Relaxed structures from a DFT study of an O vacancy in amorphous In-Ga-Zn oxide (In:Ga:Zn = 4:2:3)

They can include metastable forms and reference structures, such as a clean host or a free molecule. Learned potentials proposed many of the starting structures, and made any amorphous part.

A periodic cell (Ga16In32O95Zn24), relaxed in r2SCAN:
167
Lattice="12.9333 0 0 0 12.9333 0 0 0 12.9333" pbc="T T T"
In 5.147 7.741 0.018
Zn 3.564 1.93 0.195
Zn 2.895 4.734 0.333
Zn 9.918 1.214 0.514
Ga 11.35 8.203 0.498
O 1.997 0.726 0.558
O 5.214 0.872 0.602
O 0.205 8.681 0.667
Zn 8.812 10.517 0.677
Ga 6.927 1.502 0.776
O 1.369 5.782 0.793
In 11.671 11.469 0.988
O 7.008 3.265 1.083
O 9.69 12.295 1.206
O 8.807 5.637 1.309
Zn 5.47 4.388 1.358
Zn 1.833 7.569 1.417
O 6.545 8.246 1.448
In 3.461 10.281 1.399
O 0.173 2.582 1.55
O 3.755 3.407 1.581
O 3.66 8.194 1.595
O 11.717 4.973 1.814
O 9.831 2.53 2.006
O 10.554 7.742 2.089
Ga 11.552 3.15 2.23
Zn 1.074 0.921 2.275
Zn 7.432 6.784 2.336
Zn 5.267 12.846 2.273
O 7.247 0.612 2.406
Ga 10.304 5.985 2.399
O 5.231 10.901 2.372
O 12.542 12.681 2.413
Zn 0.576 5.367 2.543
O 8.217 10.477 2.519
In 8.194 3.861 2.691
Zn 0.185 9.124 2.839
Ga 6.61 9.508 2.766
O 11.327 10.254 2.756
Ga 8.541 12.314 2.82
O 6.5 5.185 2.881
O 1.951 10.201 2.864
O 0.881 7.253 3.166
In 3.317 3.356 3.678
Zn 4.085 8.111 3.71
O 7.934 8.069 3.72
In 9.8 9.029 3.663
O 1.988 1.699 3.781
O 9.615 5.207 3.931
O 3.797 6.227 3.899
O 11.687 2.767 4.019
O 1.424 4.426 3.988
O 9.867 12.784 4.007
O 4.835 0.342 4.139
In 12.009 11.777 4.213
O 5.637 9.242 4.381
Zn 6.626 1.183 4.536
O 8.021 2.667 4.471
In 9.977 1.855 4.554
Zn 0.517 2.795 4.693
In 5.301 4.966 4.654
O 7.386 12.185 4.731
O 12.796 9.757 4.768
In 1.949 6.397 4.898
O 10.851 7.566 4.923
In 1.885 10.235 5.01
In 5.496 11.304 5.02
In 2.869 0.446 5.242
O 0.986 12.278 5.173
O 2.916 8.394 5.307
Zn 6.895 7.935 5.402
Ga 10.291 5.91 5.552
O 9.4 9.883 5.558
O 3.517 11.392 5.647
O 6.486 6.12 5.814
Ga 12.16 8.467 5.882
In 9.18 11.88 5.93
O 3.373 2.269 6.111
O 11.262 12.38 6.106
O 0.558 7.28 6.226
O 11.582 4.878 6.349
O 6.364 1.778 6.461
O 0.16 2.013 6.513
O 9.774 2.125 6.634
Zn 7.965 2.942 6.613
O 2.074 4.938 6.683
Zn 1.737 3.001 7.129
O 9.337 6.554 7.081
In 0.122 12.81 7.085
Ga 4.815 2.527 7.244
O 7.156 8.737 7.172
Zn 2.71 8.341 7.26
In 9.384 8.723 7.317
O 1.559 10.021 7.292
O 5.597 11.411 7.271
O 4.826 4.371 7.434
O 11.492 9.138 7.444
In 11.511 3.083 7.523
O 2.221 0.17 7.585
Zn 6.499 5.539 7.624
In 0.228 5.814 7.621
Zn 6.536 0.159 7.706
O 8.385 12.52 7.698
In 3.255 11.265 7.824
Ga 5.911 9.736 8.049
O 7.647 4.048 8.133
Ga 3.284 5.084 8.164
Zn 9.561 0.928 8.316
O 4.088 9.364 8.321
O 2.341 6.84 8.399
O 4.964 1.208 8.619
O 0.212 3.98 8.627
Ga 10 5.821 8.687
O 2.712 3.083 8.828
O 11.656 6.617 8.831
In 0.078 9.749 8.788
O 10.208 4.016 8.932
O 12.643 11.798 8.875
O 11.213 1.511 9.151
O 6.005 6.471 9.208
O 8.971 9.086 9.31
In 2.783 1.073 9.397
O 8.165 1.582 9.686
Ga 7.935 3.458 9.854
O 6.194 9.601 9.878
O 3.092 11.662 9.944
In 7.407 7.798 9.965
O 3.338 5.286 10.077
O 9.017 6.416 10.126
O 1.619 8.963 10.226
In 1.442 4.133 10.335
Ga 2.367 7.108 10.277
In 11.962 12.894 10.514
In 5.656 1.412 10.618
Zn 12.039 7.237 10.559
O 11.919 9.215 10.57
O 9.925 12.134 10.614
O 0.981 0.951 10.701
In 10.845 3.043 10.695
O 6.206 3.442 10.674
In 3.653 9.741 10.669
O 6.649 12.447 10.741
In 9.979 10.038 10.815
Ga 8.398 0.164 10.909
In 5.317 5.399 10.868
O 0.841 6.233 10.888
O 3.848 7.725 11.24
O 3.748 1.054 11.272
O 9.011 3.846 11.37
Ga 6.456 10.696 11.359
O 12.522 3.873 11.582
O 6.917 6.806 11.845
In 2.092 12.395 11.827
Zn 0.601 9.688 11.888
O 8.108 10.207 11.912
O 11.341 1.42 12.095
O 2.251 3.321 12.092
In 8.869 5.8 12.129
O 12.811 11.629 12.125
O 11.094 6.725 12.307
O 5.076 9.997 12.344
O 8.215 1.066 12.49
In 0.511 2.133 12.515
O 2.435 10.475 12.526
Zn 12.734 5.521 12.613
O 4.676 5.562 12.91
O 10.545 9.793 12.93

A periodic cell (Ga16In32O95Zn24), relaxed in HSE06:
167
Lattice="12.9333 0 0 0 12.9333 0 0 0 12.9333" pbc="T T T"
Zn 3.557 1.924 0.204
Zn 2.898 4.734 0.311
O 1.985 0.736 0.55
Zn 9.916 1.224 0.503
Ga 11.345 8.209 0.508
O 5.215 0.883 0.612
O 0.196 8.696 0.68
Zn 8.825 10.537 0.673
Ga 6.926 1.497 0.786
O 1.367 5.771 0.791
In 11.673 11.454 1.008
O 7.009 3.254 1.104
O 9.717 12.305 1.219
Zn 5.473 4.387 1.347
O 8.809 5.64 1.296
Zn 1.825 7.558 1.407
O 6.516 8.239 1.444
In 3.431 10.266 1.406
O 0.125 2.542 1.53
O 3.751 3.419 1.573
O 3.648 8.194 1.559
O 11.715 4.971 1.841
O 9.821 2.552 1.988
O 10.543 7.74 2.091
Ga 11.536 3.153 2.233
Zn 1.063 0.921 2.269
Zn 7.432 6.794 2.326
O 5.218 10.887 2.28
Zn 5.281 12.822 2.272
O 7.249 0.595 2.406
Ga 10.296 5.984 2.392
O 12.589 12.613 2.433
Zn 0.574 5.379 2.546
O 8.198 10.49 2.504
In 8.192 3.861 2.697
Ga 6.586 9.531 2.731
O 11.317 10.243 2.782
Ga 8.554 12.313 2.817
O 6.508 5.187 2.875
Zn 0.201 9.122 2.861
O 1.983 10.175 2.906
O 0.895 7.252 3.169
In 3.306 3.365 3.66
Zn 4.056 8.146 3.716
O 7.926 8.083 3.711
In 9.792 9.019 3.671
O 1.999 1.699 3.777
O 9.608 5.221 3.93
O 3.786 6.263 3.901
O 11.68 2.736 4.009
O 1.425 4.427 3.987
O 9.858 12.793 4.017
O 4.84 0.303 4.145
In 12.026 11.758 4.228
O 5.626 9.283 4.352
Zn 6.634 1.164 4.54
O 8.035 2.659 4.463
In 9.976 1.851 4.57
In 5.278 4.988 4.617
Zn 0.511 2.793 4.686
O 7.386 12.172 4.748
O 12.818 9.759 4.784
In 1.954 6.401 4.902
O 10.855 7.571 4.922
In 1.896 10.239 5.046
In 5.505 11.306 5.069
In 2.877 0.441 5.232
O 1.002 12.278 5.194
O 2.912 8.402 5.337
Zn 6.882 7.939 5.388
Ga 10.298 5.917 5.55
O 9.426 9.882 5.565
O 3.522 11.402 5.683
O 6.429 6.13 5.811
Ga 12.166 8.464 5.883
In 9.192 11.87 5.922
O 3.37 2.232 6.138
O 11.276 12.374 6.092
O 0.548 7.257 6.209
O 11.577 4.876 6.345
O 6.368 1.774 6.463
O 0.161 2.021 6.517
O 9.79 2.136 6.634
Zn 7.972 2.927 6.623
O 2.078 4.939 6.687
Zn 1.747 2.998 7.137
O 9.355 6.563 7.083
O 7.164 8.759 7.142
In 0.122 12.824 7.085
Ga 4.817 2.51 7.245
Zn 2.732 8.355 7.29
In 9.391 8.725 7.318
O 1.565 10.021 7.321
O 5.611 11.409 7.281
O 11.502 9.128 7.444
In 11.521 3.094 7.527
O 4.815 4.344 7.466
O 2.202 0.162 7.627
Zn 6.481 5.514 7.616
In 0.225 5.812 7.61
Zn 6.554 0.153 7.708
O 8.409 12.529 7.675
In 3.243 11.274 7.852
Ga 5.925 9.736 8.05
O 7.654 4.041 8.14
Ga 3.276 5.075 8.169
Zn 9.579 0.932 8.317
O 2.349 6.838 8.4
O 4.102 9.394 8.351
O 4.964 1.205 8.624
O 0.218 3.996 8.62
Ga 10.015 5.826 8.69
O 11.671 6.613 8.827
In 0.063 9.771 8.789
O 2.687 3.078 8.851
O 10.23 4.024 8.927
O 12.622 11.812 8.867
O 11.228 1.522 9.152
O 6.037 6.448 9.218
O 9.002 9.057 9.312
In 2.765 1.081 9.412
O 8.186 1.578 9.688
O 6.277 9.585 9.849
Ga 7.92 3.441 9.857
In 7.431 7.777 9.964
O 3.075 11.658 9.966
O 3.341 5.286 10.073
O 9.046 6.418 10.139
O 1.599 8.967 10.234
In 1.431 4.146 10.33
Ga 2.362 7.109 10.27
In 11.956 12.899 10.515
In 5.635 1.4 10.613
Zn 12.034 7.253 10.553
O 11.907 9.233 10.562
O 9.923 12.139 10.6
O 0.973 0.939 10.714
In 10.842 3.046 10.682
O 6.199 3.42 10.679
In 3.612 9.747 10.69
O 6.643 12.457 10.733
In 9.973 10.051 10.809
Ga 8.394 0.163 10.912
In 5.318 5.384 10.854
O 0.844 6.233 10.882
O 3.827 7.733 11.237
O 3.739 1.056 11.268
Ga 6.464 10.689 11.322
O 9.01 3.851 11.35
O 12.513 3.872 11.568
O 6.929 6.803 11.837
In 2.08 12.404 11.835
Zn 0.58 9.703 11.893
O 8.12 10.262 11.904
O 11.332 1.432 12.073
O 2.228 3.327 12.078
In 8.861 5.789 12.124
O 12.794 11.637 12.139
O 11.111 6.736 12.315
O 5.082 9.976 12.277
O 8.205 1.048 12.499
In 0.501 2.142 12.502
O 2.432 10.5 12.544
Zn 12.742 5.524 12.595
O 4.689 5.561 12.884
In 5.143 7.745 12.927
O 10.547 9.795 12.928
